Relaxed surfaces of RaZrS3 (Pnma)

Miller indices refer to the conventional cell with roughly a = 7.1 Å, b = 10.1 Å, c = 7.1 Å. A slab's termination, or an adsorbate's site, needn't be the most stable one. Unless it was free, the lattice is the bulk crystal's, which may come from another functional.

A (010) slab (8 Ra, 24 S and 8 Zr atoms), relaxed in r2SCAN+rVV10 with the first 20 atoms held:
40
Lattice="7.1581 0 0 0 7.0983 0 0 0 33.7383" pbc="T T F"
Ra 3.594 0.106 12.983
S 3.253 3.544 12.983
Ra 7.143 3.655 12.983
S 0.326 7.093 12.983
S 5.491 1.898 15.258
S 5.246 5.448 15.258
Zr 0 0 15.495
Zr 3.579 3.549 15.495
S 1.912 1.651 15.732
S 1.667 5.2 15.732
S 6.832 0.006 18.006
Ra 0.015 3.443 18.006
S 3.905 3.555 18.006
Ra 3.564 6.993 18.006
S 1.912 1.651 20.281
S 1.667 5.2 20.281
Zr 0 0 20.518
Zr 3.579 3.549 20.518
S 5.491 1.898 20.755
S 5.246 5.448 20.755
S 6.974 0.027 7.885
S 3.763 3.576 7.885
Ra 3.669 0.038 8.316
Ra 7.069 3.588 8.316
S 1.796 1.804 10.333
S 1.783 5.354 10.333
Zr 0.011 0.043 10.374
Zr 3.568 3.592 10.374
S 5.387 1.83 10.652
S 5.35 5.38 10.652
S 0.316 0.014 23.05
S 3.264 3.563 23.05
Ra 3.624 0.055 23.244
Ra 7.113 3.604 23.244
Zr 0.054 0.043 25.43
Zr 3.525 3.593 25.43
S 5.374 1.811 25.477
S 5.363 5.36 25.477
S 1.797 1.797 25.807
S 1.782 5.346 25.807

A (100) slab (8 Ra, 24 S and 8 Zr atoms), relaxed in r2SCAN+rVV10:
40
Lattice="7.1581 0 0 0 10.0463 0 0 0 29.8691" pbc="T T F"
S 1.473 0.087 8.156
S 1.473 4.936 8.156
S 3.953 2.512 9.502
S 3.662 7.535 9.539
Zr 3.28 0.046 9.641
Zr 3.28 4.977 9.641
Ra 0.197 7.535 9.677
Ra 0.092 2.512 9.833
S 5.614 5.158 11.102
S 5.614 9.911 11.102
S 2.023 0.158 11.682
S 2.023 4.865 11.682
Ra 3.64 7.535 12.983
Zr 6.982 5.033 13.136
Zr 6.982 10.037 13.136
S 6.962 2.512 13.192
S 0.319 7.535 13.167
Ra 3.599 2.512 13.314
S 5.142 5.217 14.735
S 5.142 9.853 14.735
S 1.563 0.193 15.134
S 1.563 4.83 15.134
Ra 0.02 7.535 16.555
Zr 3.402 0.009 16.733
S 3.898 2.512 16.702
Zr 3.402 5.014 16.733
S 3.383 7.535 16.677
Ra 0.061 2.512 16.886
S 5.602 5.181 18.187
S 5.602 9.888 18.187
S 2.035 0.135 18.767
S 2.035 4.888 18.767
Ra 3.671 7.535 20.036
Ra 3.776 2.512 20.192
Zr 6.859 5.069 20.228
Zr 6.859 10 20.228
S 0.083 2.512 20.33
S 0.374 7.535 20.367
S 5.052 5.11 21.713
S 5.052 9.959 21.713

A (101) slab (12 Ra, 36 S and 12 Zr atoms), relaxed in r2SCAN+rVV10 with the first 20 atoms held:
60
Lattice="10.0463 0 0 0 10.0809 0 0 0 28.8395" pbc="T T F"
Ra 7.535 2.435 13
Ra 7.535 7.455 13.021
S 0.237 0.153 13.087
S 4.786 0.153 13.087
S 5.26 4.845 13.084
S 9.809 4.845 13.084
Ra 2.512 2.563 13.171
Ra 2.512 7.624 13.15
S 7.535 0.193 15.38
S 2.512 5.226 15.372
S 5.26 7.518 15.432
S 9.809 7.518 15.432
Zr 0 4.998 15.606
Zr 5.023 4.998 15.606
Zr 0 10.039 15.606
Zr 5.023 10.039 15.606
S 0.237 2.478 15.78
S 4.786 2.478 15.78
S 7.535 4.771 15.839
S 2.512 9.803 15.831
S 0.153 5.086 7.979
S 4.87 5.086 7.979
S 5.172 9.983 7.973
S 9.898 9.983 7.973
Ra 7.535 2.407 8.379
Ra 2.512 2.601 8.406
Ra 2.512 7.488 8.432
Ra 7.535 7.595 8.412
S 2.512 0.017 10.414
S 7.535 5.044 10.41
S 5.061 2.495 10.485
S 10.009 2.495 10.485
Zr 0 5.016 10.471
Zr 5.023 5.016 10.471
Zr 0.011 10.058 10.464
Zr 5.012 10.058 10.464
S 0.041 7.537 10.703
S 4.982 7.537 10.703
S 7.535 10.009 10.748
S 2.512 4.987 10.777
S 0.244 5.144 18.146
S 4.779 5.144 18.146
S 5.269 9.872 18.15
S 9.801 9.872 18.15
Ra 7.535 2.42 18.294
Ra 7.535 7.404 18.316
Ra 2.512 2.468 18.362
Ra 2.512 7.566 18.418
Zr 0.036 4.999 20.525
Zr 4.988 4.999 20.525
Zr 5.071 10.005 20.534
Zr 9.999 10.005 20.534
S 5.058 2.455 20.61
S 10.012 2.455 20.61
S 7.535 4.969 20.563
S 2.512 10.054 20.603
S 0.022 7.495 20.839
S 5.001 7.495 20.839
S 2.512 4.918 20.937
S 7.535 9.998 20.962
